Relaxed structures from a DFT study of an O vacancy near the interface of GeO2 on Ge(001)

They can include metastable forms and reference structures, such as a clean host or a free molecule. Learned potentials proposed many of the starting structures, and made any amorphous part.

A reaction's end (Ge124H8O63), relaxed in r2SCAN:
195
Lattice="11.3532 0 0 0 11.3532 0 0.4811 -0.3806 28.5721" pbc="T T T"
O 5.033 4.822 0.112
H 4.388 9.268 0.065
O 5.804 0.56 0.589
O 3.179 2.834 0.824
O 8.588 8.235 0.794
H 11.161 5.427 1.018
Ge 7.223 1.371 1.312
Ge 2.045 7.438 1.276
Ge 9.773 9.479 1.314
Ge 1.982 1.657 1.433
Ge 4.3 4.032 1.518
Ge 10.198 4.357 1.53
Ge 3.882 9.168 1.486
Ge 7.467 7.116 1.666
Ge 2.965 5.643 2.748
Ge 0.214 8.404 2.653
Ge 3.071 11.184 2.696
Ge 8.623 11.199 2.651
Ge 0.203 2.757 2.761
Ge 5.935 2.794 2.835
Ge 5.753 8.362 2.865
Ge 8.763 5.6 3.027
Ge 10.093 1.27 4.093
Ge 1.545 9.887 4.147
Ge 4.508 1.262 4.158
Ge 1.577 4.207 4.195
Ge 7.21 9.869 4.174
Ge 7.282 4.176 4.322
Ge 4.417 6.914 4.284
Ge 10.24 7.053 4.266
Ge 3.048 2.737 5.537
Ge 8.735 2.699 5.607
Ge 2.985 8.434 5.584
Ge 8.705 8.47 5.57
Ge 0.139 11.265 5.594
Ge 0.23 5.596 5.687
Ge 5.84 5.557 5.722
Ge 5.878 11.267 5.661
Ge 1.598 1.346 6.973
Ge 10.135 4.15 7.033
Ge 7.303 7.043 7.018
Ge 4.428 9.835 7.02
Ge 7.312 1.321 7.064
Ge 4.422 4.114 7.077
Ge 1.633 7.017 7.08
Ge 10.093 9.857 7.051
Ge 3.011 -0.074 8.4
Ge 0.216 2.751 8.448
Ge 8.71 5.599 8.413
Ge 5.872 8.44 8.448
Ge 8.707 -0.084 8.502
Ge 5.879 2.727 8.472
Ge 3.039 5.583 8.495
Ge 0.173 8.424 8.456
Ge 7.303 4.198 9.837
Ge 1.623 9.851 9.831
Ge 4.423 1.316 9.858
Ge 10.16 1.339 9.886
Ge 1.608 4.161 9.911
Ge 4.487 7.008 9.889
Ge 10.11 6.992 9.876
Ge 7.264 9.857 9.91
Ge 8.742 2.816 11.248
Ge 0.237 -0.106 11.273
Ge 5.805 -0.08 11.309
Ge 3.059 2.745 11.316
Ge 5.897 5.572 11.294
Ge 11.534 5.59 11.313
Ge 8.686 8.407 11.299
Ge 3.057 8.466 11.263
Ge 7.234 1.45 12.593
Ge 1.663 1.279 12.719
Ge 4.484 4.18 12.743
Ge 1.652 7.035 12.659
Ge 7.262 6.994 12.742
Ge 10.162 9.824 12.66
Ge 10.124 4.181 12.766
Ge 4.406 9.864 12.789
Ge 8.66 -0.015 13.851
Ge 0.253 2.701 14.084
Ge 3.066 5.64 14.102
Ge 0.26 8.411 14.111
Ge 5.91 2.793 14.198
Ge 8.695 5.627 14.192
Ge 5.799 8.386 14.163
Ge 3.028 -0.069 14.297
Ge 10.09 1.246 15.345
Ge 7.355 9.884 15.274
Ge 1.736 4.113 15.447
Ge 10.236 6.968 15.554
Ge 4.589 1.306 15.678
Ge 7.27 4.269 15.689
Ge 4.348 7.034 15.704
Ge 1.554 9.82 15.708
Ge 9.192 8.942 16.531
Ge 10.881 10.772 16.723
Ge 8.989 2.875 16.755
Ge 11.486 5.263 16.823
Ge 3.406 3.08 16.949
Ge 6.071 11.12 16.894
Ge 5.716 5.58 17.178
Ge 2.911 8.437 17.245
O 10.305 3.975 17.252
O 4.46 4.362 17.614
H 6.951 0.577 17.842
H 9.302 5.083 17.96
O 8.353 8.846 18.102
H 0.642 5.65 18.194
O 8.632 5.739 18.243
O 10.732 0.146 18.348
O 8.51 2.16 18.314
Ge 4.693 9.702 18.316
O 2.519 2.461 18.354
O 2.048 7.516 18.573
H 8.766 5.756 19.201
O 3.976 11.041 19.23
O 10.642 7.526 19.344
Ge 6.28 6.993 19.426
O 5.487 8.582 19.444
O 6.609 3.765 19.526
Ge 9.096 8.36 19.606
Ge 8.159 2.957 19.814
Ge 0.914 8.05 19.812
O 1.019 9.794 19.779
Ge 10.931 10.785 19.923
Ge 2.5 2.872 20.05
O 9.489 4.008 20.249
O 7.854 7.336 20.276
O 0.982 3.652 20.383
O 3.731 4.047 20.411
O 9.565 9.816 20.483
Ge 5.412 4.329 20.713
O 5.563 6.059 20.777
Ge 3.894 0.171 20.89
O 11.267 0.765 20.963
O 2.685 1.42 21.001
O 7.968 1.826 21.128
O 5.486 0.719 21.347
Ge 10.879 3.868 21.311
O 1.247 7.573 21.462
O 3.47 10.154 21.868
O 10.877 5.433 22.031
Ge 6.518 1.882 22.118
O 5.882 3.518 22.197
O 10.624 2.77 22.637
O 5.672 8.383 22.568
Ge 11.115 1.094 22.669
Ge 0.42 6.718 22.758
Ge 4.398 9.454 23.164
O 9.931 0.004 23.282
O 3.34 2.74 23.515
O 10.444 7.549 23.595
O 1.18 0.94 23.686
O 6.958 1.477 23.738
O 7.704 6.412 23.694
Ge 6.109 7.158 23.767
H 3.872 3.458 23.88
O 4.667 6.113 23.939
O 1.693 6.216 23.855
O 3.203 8.59 24.099
O 4.986 10.792 24.131
Ge 3.175 6.898 24.528
Ge 2.057 2.181 24.556
Ge 9.239 6.718 24.595
Ge 6.516 0.062 24.654
O 7.876 10.31 24.681
Ge 9.47 -0.305 24.945
O 1.011 3.537 24.881
O 10.053 5.241 25.08
O 6.008 8.206 25.181
O 10.488 9.773 25.544
H 9.443 0.927 25.824
O 2.801 1.467 25.968
Ge 11.242 4.301 25.965
O 8.735 7.627 26.019
O 6.364 0.672 26.288
O 3.076 6.669 26.262
Ge 7.092 8.013 26.524
O 1.709 10.158 26.498
O 10.381 2.998 26.776
O 11.799 7.712 26.903
Ge 11.523 9.43 26.883
Ge 2.648 0.143 27.079
O 0.848 5.094 27.207
O 6.4 6.613 27.299
Ge 1.733 6.615 27.415
O 6.908 9.458 27.496
O 4.182 10.771 27.513
Ge 5.926 10.932 27.568
O 8.147 4.372 27.651
Ge 9.372 3.228 28.206
Ge 6.969 5.416 28.447
O 10.805 9.918 28.408
O 1.773 0.69 28.492
O 8.602 1.661 28.507

A reaction's end (Ge124H8O63), relaxed in r2SCAN:
195
Lattice="11.3532 0 0 0 11.3532 0 0.4811 -0.3806 28.5721" pbc="T T T"
O 1.325 0.902 0.002
O 4.963 4.806 0.118
H 4.283 9.321 0.074
O 5.838 0.424 0.523
O 3.121 2.789 0.839
O 8.555 8.222 0.775
H 11.108 5.407 1.023
Ge 7.19 1.309 1.286
Ge 2.026 7.413 1.295
Ge 9.747 9.453 1.31
Ge 1.94 1.617 1.488
Ge 4.244 3.995 1.522
Ge 10.139 4.343 1.535
Ge 3.827 9.17 1.508
Ge 7.403 7.105 1.605
Ge 0.16 8.357 2.655
Ge 8.575 11.158 2.658
Ge 0.129 2.729 2.766
Ge 5.873 2.726 2.811
Ge 2.909 5.602 2.76
Ge 3.006 11.152 2.76
Ge 5.699 8.332 2.853
Ge 8.671 5.579 3.003
Ge 10.022 1.24 4.102
Ge 4.447 1.228 4.186
Ge 1.499 4.174 4.207
Ge 1.466 9.839 4.169
Ge 7.145 9.834 4.179
Ge 7.203 4.13 4.296
Ge 4.355 6.885 4.281
Ge 10.152 7.017 4.263
Ge 2.963 2.696 5.552
Ge 8.645 2.663 5.606
Ge 2.907 8.387 5.595
Ge 8.62 8.427 5.586
Ge 11.406 11.223 5.603
Ge 5.758 5.503 5.707
Ge 0.131 5.555 5.694
Ge 5.804 11.22 5.681
Ge 1.502 1.3 6.986
Ge 10.027 4.112 7.046
Ge 7.202 6.987 7.02
Ge 4.335 9.79 7.036
Ge 7.223 1.287 7.076
Ge 4.333 4.077 7.079
Ge 1.538 6.978 7.087
Ge 10.004 9.823 7.063
Ge 8.589 5.55 8.436
Ge 2.903 11.226 8.42
Ge 5.774 2.684 8.484
Ge 11.452 2.699 8.453
Ge 2.937 5.532 8.495
Ge 5.762 8.372 8.458
Ge 11.43 8.386 8.469
Ge 8.608 11.228 8.513
Ge 4.313 1.27 9.866
Ge 10.038 1.304 9.914
Ge 1.49 4.114 9.897
Ge 7.171 4.153 9.875
Ge 4.361 6.951 9.913
Ge 9.99 6.96 9.876
Ge 1.512 9.806 9.87
Ge 7.164 9.792 9.896
Ge 11.456 -0.149 11.303
Ge 2.917 2.693 11.308
Ge 8.604 2.768 11.29
Ge 5.752 5.52 11.346
Ge 11.405 5.543 11.287
Ge 2.924 8.387 11.306
Ge 8.575 8.368 11.32
Ge 5.695 11.188 11.281
Ge 7.094 1.341 12.591
Ge 1.528 1.243 12.736
Ge 1.46 6.971 12.691
Ge 10.029 9.791 12.713
Ge 4.287 4.121 12.769
Ge 10.008 4.172 12.766
Ge 7.155 6.951 12.764
Ge 4.322 9.785 12.781
Ge 8.526 -0.06 13.929
Ge 5.697 2.642 14.134
Ge 11.46 2.688 14.092
Ge 2.9 -0.175 14.237
Ge 2.827 5.567 14.15
Ge 8.602 5.612 14.221
Ge 5.716 8.342 14.209
Ge 11.448 8.36 14.179
Ge 9.963 1.262 15.383
Ge 7.258 9.841 15.402
Ge 7.102 4.118 15.469
Ge 1.454 4.09 15.579
Ge 4.176 6.978 15.65
Ge 4.368 1.168 15.664
Ge 10.048 7.021 15.713
Ge 1.492 9.749 15.702
Ge 10.926 10.862 16.739
Ge 8.759 2.879 16.755
Ge 5.496 5.321 16.814
Ge 9.125 9.081 16.775
Ge 3.148 2.905 16.936
Ge 5.91 11.093 16.946
Ge 11.179 5.261 16.991
O 9.765 4.227 17.277
Ge 2.844 8.375 17.312
O 4.426 4.023 17.375
H 6.739 0.652 17.847
H 6.042 5.927 18.085
O 11.168 0.398 18.29
O 8.33 2.203 18.356
H 0.334 5.518 18.395
O 8.398 9.316 18.395
O 1.851 7.37 18.487
Ge 4.588 9.718 18.488
O 2.529 2.58 18.579
O 7.32 6.966 19.199
O 3.958 -0.169 19.299
H 7.586 6.056 19.416
O 10.477 7.749 19.527
O 1.257 9.735 19.578
Ge 8.557 3.071 19.845
O 7.275 4.321 19.844
Ge 0.852 8.043 19.783
O 5.243 8.719 19.813
Ge 11.441 11.014 19.844
Ge 9.178 8.912 19.909
O 10.186 3.672 19.994
Ge 2.986 3.195 20.147
O 4.297 4.397 20.166
O 9.986 10.338 20.525
Ge 6.506 7.779 20.57
O 1.6 4.02 20.817
Ge 4.19 0.335 20.943
Ge 5.868 4.552 20.902
O 0.747 0.785 20.986
O 7.97 8.607 21.137
O 3.415 1.868 21.196
O 8.275 2.004 21.195
O 5.895 0.591 21.311
Ge 11.294 3.856 21.342
O 1.218 7.598 21.437
O 6.063 6.223 21.507
O 3.612 10.385 21.948
O 10.889 5.385 22.047
Ge 6.789 1.872 22.1
O 6.022 3.445 22.223
O 5.704 8.379 22.435
O 10.961 2.681 22.581
Ge 11.626 1.067 22.657
Ge 0.398 6.729 22.733
O 10.484 -0.11 23.207
Ge 4.514 9.524 23.162
Ge 6.112 6.942 23.523
O 10.402 7.535 23.547
O 7.743 6.251 23.631
O 1.656 1.04 23.719
O 7.162 1.512 23.745
O 4.592 6.051 23.843
O 3.627 3.028 23.86
O 1.674 6.301 23.857
O 3.302 8.62 24.021
H 4.004 3.835 24.23
O 5.217 10.758 24.164
O 8.125 10.344 24.449
Ge 9.235 6.657 24.549
Ge 3.186 6.938 24.493
Ge 6.76 0.061 24.616
Ge 2.277 2.342 24.709
Ge 9.729 -0.321 24.782
O 1.031 3.544 24.906
O 6.049 8.062 24.924
O 10.103 5.224 25.067
H 9.687 0.966 25.584
O 10.485 9.695 25.588
Ge 11.268 4.306 25.994
O 8.691 7.539 25.967
O 2.844 1.63 26.198
O 3.109 6.71 26.228
O 6.595 0.595 26.273
Ge 7.011 7.88 26.359
O 1.681 10.275 26.414
O 10.391 3.012 26.802
O 0.523 7.745 26.939
Ge 11.568 9.455 26.907
Ge 2.684 0.162 27.107
O 6.313 6.49 27.148
O 0.886 5.11 27.219
O 6.808 9.312 27.337
Ge 1.789 6.621 27.419
O 4.233 10.744 27.355
Ge 5.971 10.856 27.478
O 8.079 4.307 27.639
Ge 9.336 3.207 28.207
Ge 6.898 5.388 28.384
O 10.83 9.911 28.433
O 8.601 1.624 28.514

A reaction's end (Ge124H8O63), relaxed in r2SCAN:
195
Lattice="11.3532 0 0 0 11.3532 0 0.4811 -0.3806 28.5721" pbc="T T T"
O 4.968 4.858 0.088
H 4.33 9.264 0.058
O 5.937 0.35 0.533
O 3.133 2.837 0.813
O 8.551 8.277 0.772
H 11.101 5.44 0.993
Ge 7.226 1.327 1.28
Ge 2.041 7.436 1.303
Ge 9.753 9.493 1.302
Ge 1.932 1.675 1.445
Ge 4.264 4.038 1.492
Ge 10.142 4.378 1.526
Ge 3.842 9.19 1.486
Ge 7.395 7.145 1.562
Ge 0.177 8.395 2.637
Ge 3.013 11.194 2.698
Ge 8.616 11.203 2.663
Ge 0.151 2.781 2.758
Ge 5.892 2.761 2.775
Ge 2.942 5.637 2.756
Ge 5.715 8.371 2.839
Ge 8.671 5.626 2.971
Ge 4.459 1.266 4.14
Ge 10.06 1.285 4.098
Ge 1.492 9.883 4.138
Ge 1.528 4.218 4.195
Ge 10.163 7.057 4.232
Ge 7.169 9.873 4.158
Ge 7.224 4.164 4.268
Ge 4.387 6.923 4.273
Ge 2.995 2.737 5.527
Ge 8.675 2.711 5.585
Ge 2.937 8.434 5.57
Ge 8.65 8.472 5.561
Ge 0.094 11.266 5.588
Ge 5.824 11.269 5.643
Ge 5.795 5.541 5.69
Ge 0.155 5.606 5.666
Ge 1.545 1.345 6.965
Ge 7.251 1.33 7.044
Ge 10.064 4.158 7.021
Ge 7.245 7.029 6.995
Ge 4.371 9.84 7.008
Ge 10.038 9.863 7.038
Ge 4.369 4.119 7.057
Ge 1.567 7.025 7.059
Ge 2.948 -0.077 8.398
Ge 0.144 2.75 8.424
Ge 8.64 5.601 8.414
Ge 5.808 8.423 8.421
Ge 11.468 8.433 8.447
Ge 8.643 -0.079 8.48
Ge 5.815 2.73 8.46
Ge 2.974 5.582 8.465
Ge 4.358 1.321 9.847
Ge 7.224 4.2 9.842
Ge 1.554 9.857 9.84
Ge 10.086 1.345 9.873
Ge 1.539 4.161 9.873
Ge 4.406 7.013 9.87
Ge 10.046 7.002 9.863
Ge 7.207 9.837 9.87
Ge 8.666 2.813 11.247
Ge 5.737 -0.119 11.256
Ge 11.507 -0.095 11.273
Ge 2.965 2.745 11.293
Ge 5.802 5.582 11.291
Ge 11.475 5.592 11.276
Ge 8.632 8.423 11.293
Ge 2.979 8.453 11.27
Ge 7.158 1.385 12.539
Ge 1.576 1.288 12.722
Ge 4.351 4.197 12.724
Ge 10.082 4.193 12.732
Ge 1.551 7.03 12.667
Ge 7.198 7.004 12.716
Ge 10.095 9.842 12.688
Ge 4.346 9.857 12.771
Ge 8.587 -0.005 13.89
Ge 5.766 2.71 14.056
Ge 11.533 2.725 14.101
Ge 2.923 5.639 14.144
Ge 8.659 5.641 14.131
Ge 11.546 8.423 14.149
Ge 5.752 8.402 14.155
Ge 2.935 -0.099 14.269
Ge 7.279 9.897 15.326
Ge 10.024 1.277 15.38
Ge 7.2 4.138 15.396
Ge 4.435 1.318 15.623
Ge 1.564 4.151 15.559
Ge 10.121 7.023 15.581
Ge 4.258 7.078 15.669
Ge 1.534 9.8 15.768
Ge 9.114 8.996 16.631
Ge 8.838 2.925 16.726
Ge 5.656 5.419 16.742
Ge 5.962 -0.136 16.841
Ge 10.861 10.818 16.756
Ge 11.252 5.31 16.92
Ge 3.296 3.074 16.976
O 9.886 4.234 17.25
Ge 2.93 8.437 17.389
O 4.552 4.223 17.465
H 6.846 0.718 17.749
O 6.537 6.203 18.073
O 8.311 8.872 18.215
O 8.288 2.311 18.306
H 0.418 5.617 18.308
O 10.824 0.285 18.356
Ge 4.657 9.947 18.441
O 2.595 2.702 18.566
H 6.946 5.527 18.648
O 1.965 7.424 18.579
O 3.823 -0.033 19.222
O 10.487 7.541 19.478
O 1.024 9.717 19.606
Ge 8.483 3.083 19.85
Ge 0.818 7.994 19.805
Ge 9.045 8.551 19.758
O 5.712 9.448 19.775
O 7.147 4.261 19.917
H 5.008 7.005 19.855
Ge 11.087 10.867 19.897
O 10.089 3.731 20.022
Ge 2.927 3.182 20.213
O 4.254 4.338 20.365
O 9.661 10.027 20.497
Ge 6.02 7.878 20.552
O 7.787 7.796 20.694
O 1.505 3.999 20.81
Ge 4.098 0.322 20.903
O 0.356 0.703 20.985
O 8.244 1.895 21.108
Ge 5.833 4.449 21.1
O 3.196 1.776 21.213
O 5.796 0.574 21.278
Ge 11.207 3.871 21.362
O 1.192 7.586 21.467
O 6.101 6.032 21.773
O 3.561 10.31 21.861
Ge 6.808 1.733 22.087
O 10.85 5.395 22.092
O 5.606 8.311 22.33
O 6.039 3.275 22.353
O 10.852 2.711 22.61
Ge 11.393 1.055 22.669
Ge 11.73 6.725 22.776
Ge 4.454 9.48 23.106
O 10.207 -0.063 23.242
Ge 6.12 6.754 23.479
O 10.382 7.537 23.579
O 1.459 0.957 23.685
O 7.295 1.276 23.677
O 3.523 2.926 23.749
O 7.768 6.123 23.784
O 4.549 5.986 23.936
O 1.647 6.284 23.903
O 3.264 8.584 23.987
H 3.901 3.722 24.143
O 5.185 10.705 24.095
Ge 3.168 6.917 24.527
Ge 6.726 -0.055 24.633
Ge 2.193 2.239 24.629
Ge 9.25 6.639 24.61
O 8.072 10.185 24.651
O 6.076 8.029 24.767
O 1.024 3.494 24.906
Ge 9.657 10.964 24.88
O 10.174 5.257 25.149
O 10.646 9.686 25.507
H 9.6 0.849 25.752
Ge 11.316 4.283 26.025
O 8.699 7.591 25.987
O 2.843 1.479 26.057
O 6.48 0.591 26.239
O 3.086 6.807 26.271
Ge 6.985 7.887 26.251
O 1.782 10.09 26.581
O 10.415 3.002 26.823
Ge 11.569 9.393 26.934
O 6.306 6.481 27.041
Ge 2.651 0.138 27.131
O 11.787 7.671 27.053
O 0.99 5.048 27.23
O 6.686 9.288 27.249
Ge 1.786 6.612 27.461
Ge 5.946 10.862 27.497
O 8.093 4.333 27.622
O 4.208 10.843 27.564
Ge 9.339 3.227 28.204
Ge 6.9 5.434 28.318
O 10.769 9.946 28.394
O 1.728 0.667 28.518
O 8.593 1.647 28.484

A reaction's end (Ge124H8O63), relaxed in r2SCAN:
195
Lattice="11.3532 0 0 0 11.3532 0 0.4811 -0.3806 28.5721" pbc="T T T"
O 5.035 4.815 0.111
H 4.386 9.268 0.065
O 5.805 0.553 0.592
O 3.18 2.83 0.823
O 8.59 8.232 0.793
H 11.161 5.424 1.017
Ge 7.223 1.368 1.312
Ge 2.045 7.435 1.275
Ge 9.774 9.476 1.312
Ge 1.982 1.655 1.435
Ge 4.301 4.028 1.518
Ge 10.199 4.355 1.529
Ge 3.882 9.167 1.486
Ge 7.466 7.114 1.665
Ge 2.966 5.641 2.746
Ge 0.214 8.402 2.652
Ge 3.071 11.182 2.698
Ge 8.624 11.197 2.651
Ge 0.203 2.755 2.762
Ge 5.935 2.791 2.836
Ge 5.753 8.36 2.865
Ge 8.763 5.597 3.026
Ge 10.093 1.268 4.093
Ge 1.544 9.885 4.148
Ge 4.508 1.259 4.159
Ge 1.578 4.206 4.196
Ge 7.21 9.867 4.174
Ge 7.282 4.173 4.322
Ge 4.418 6.913 4.284
Ge 10.24 7.05 4.265
Ge 3.048 2.736 5.538
Ge 8.736 2.697 5.607
Ge 2.985 8.432 5.584
Ge 8.705 8.467 5.571
Ge 0.139 11.263 5.595
Ge 0.23 5.594 5.687
Ge 5.84 5.555 5.722
Ge 5.879 11.265 5.662
Ge 1.598 1.345 6.974
Ge 10.137 4.146 7.034
Ge 7.304 7.041 7.019
Ge 4.428 9.833 7.02
Ge 7.311 1.32 7.065
Ge 4.422 4.112 7.078
Ge 1.632 7.016 7.081
Ge 10.093 9.855 7.051
Ge 3.01 -0.076 8.401
Ge 8.71 5.594 8.412
Ge 5.872 8.438 8.449
Ge 8.707 -0.086 8.502
Ge 0.218 2.748 8.452
Ge 5.878 2.725 8.474
Ge 3.038 5.581 8.494
Ge 0.173 8.424 8.458
Ge 7.306 4.193 9.839
Ge 1.622 9.852 9.834
Ge 4.42 1.315 9.86
Ge 10.161 1.334 9.889
Ge 1.611 4.159 9.915
Ge 4.486 7.006 9.888
Ge 10.11 6.987 9.875
Ge 7.263 9.857 9.91
Ge 0.238 -0.107 11.281
Ge 5.803 -0.081 11.309
Ge 3.06 2.744 11.324
Ge 8.743 2.811 11.251
Ge 5.895 5.568 11.291
Ge 11.533 5.587 11.316
Ge 8.684 8.402 11.293
Ge 3.059 8.465 11.263
Ge 7.235 1.444 12.595
Ge 1.657 1.287 12.729
Ge 4.496 4.173 12.749
Ge 1.659 7.028 12.657
Ge 7.257 6.994 12.735
Ge 10.161 9.811 12.658
Ge 10.13 4.172 12.77
Ge 4.406 9.862 12.791
Ge 8.656 -0.031 13.844
Ge 0.248 2.699 14.112
Ge 3.074 5.636 14.1
Ge 0.273 8.409 14.112
Ge 5.931 2.797 14.212
Ge 8.692 5.625 14.176
Ge 5.797 8.381 14.165
Ge 3.031 -0.064 14.295
Ge 10.043 1.257 15.345
Ge 7.351 9.877 15.279
Ge 1.739 4.135 15.46
Ge 10.243 6.952 15.535
Ge 4.592 1.309 15.678
Ge 7.286 4.294 15.708
Ge 4.339 7.037 15.706
Ge 1.55 9.83 15.707
Ge 9.202 8.945 16.529
Ge 10.877 10.796 16.712
Ge 8.999 2.91 16.782
Ge 3.41 3.085 16.947
Ge 11.454 5.221 16.853
Ge 6.059 11.111 16.895
O 10.464 3.789 17.208
Ge 5.71 5.593 17.185
Ge 2.893 8.436 17.242
O 4.477 4.354 17.619
H 6.941 0.556 17.852
H 9.213 6.349 17.877
O 8.355 8.741 18.094
H 0.573 5.641 18.229
O 10.747 0.17 18.338
O 8.496 2.148 18.316
O 8.626 5.684 18.255
Ge 4.68 9.69 18.318
O 2.54 2.453 18.358
O 2.009 7.5 18.548
H 9.142 5.31 18.996
O 3.972 11.035 19.233
Ge 6.311 6.997 19.447
O 10.602 7.519 19.363
O 5.465 8.565 19.438
O 6.63 3.778 19.532
Ge 9.07 8.383 19.655
Ge 8.161 2.939 19.817
Ge 0.892 8.036 19.799
O 1.006 9.778 19.754
Ge 10.945 10.802 19.906
Ge 2.518 2.875 20.049
O 9.507 4.003 20.21
O 1.001 3.66 20.384
O 3.744 4.055 20.409
O 7.814 7.428 20.368
O 9.555 9.866 20.463
Ge 5.424 4.332 20.717
O 5.579 6.059 20.791
Ge 3.904 0.172 20.891
O 11.301 0.765 20.959
O 2.707 1.431 21.009
O 7.984 1.832 21.148
O 5.504 0.713 21.339
Ge 10.89 3.869 21.297
O 1.231 7.574 21.452
O 3.467 10.164 21.876
O 10.87 5.433 22.018
Ge 6.522 1.879 22.125
O 5.885 3.512 22.198
O 10.615 2.768 22.615
O 5.665 8.386 22.567
Ge 11.122 1.096 22.663
Ge 0.411 6.717 22.751
Ge 4.394 9.456 23.168
O 9.939 0.002 23.271
O 3.345 2.749 23.524
O 10.434 7.546 23.585
O 1.183 0.949 23.684
O 6.958 1.475 23.745
O 7.697 6.405 23.692
O 1.688 6.216 23.844
Ge 6.104 7.156 23.759
H 3.873 3.47 23.89
O 4.661 6.112 23.931
O 3.197 8.59 24.1
O 4.987 10.792 24.137
Ge 3.169 6.896 24.522
Ge 2.058 2.188 24.559
Ge 9.232 6.715 24.59
Ge 6.519 0.057 24.658
O 7.881 10.307 24.673
Ge 9.475 -0.307 24.936
O 1.003 3.539 24.874
O 10.051 5.239 25.073
O 6.005 8.201 25.176
O 10.49 9.77 25.538
H 9.449 0.927 25.81
O 2.796 1.473 25.973
Ge 11.237 4.301 25.963
O 8.731 7.624 26.015
O 6.37 0.667 26.292
O 3.071 6.659 26.254
Ge 7.087 8.007 26.52
O 1.708 10.162 26.494
O 10.378 2.996 26.773
O 11.802 7.712 26.895
Ge 11.524 9.43 26.879
Ge 2.647 0.144 27.08
O 0.841 5.094 27.205
O 6.398 6.607 27.296
Ge 1.732 6.612 27.413
O 6.905 9.452 27.493
O 4.181 10.772 27.511
Ge 5.925 10.928 27.571
O 8.15 4.372 27.65
Ge 9.372 3.225 28.206
Ge 6.969 5.413 28.447
O 10.804 9.914 28.404
O 1.772 0.686 28.495
O 8.6 1.659 28.506
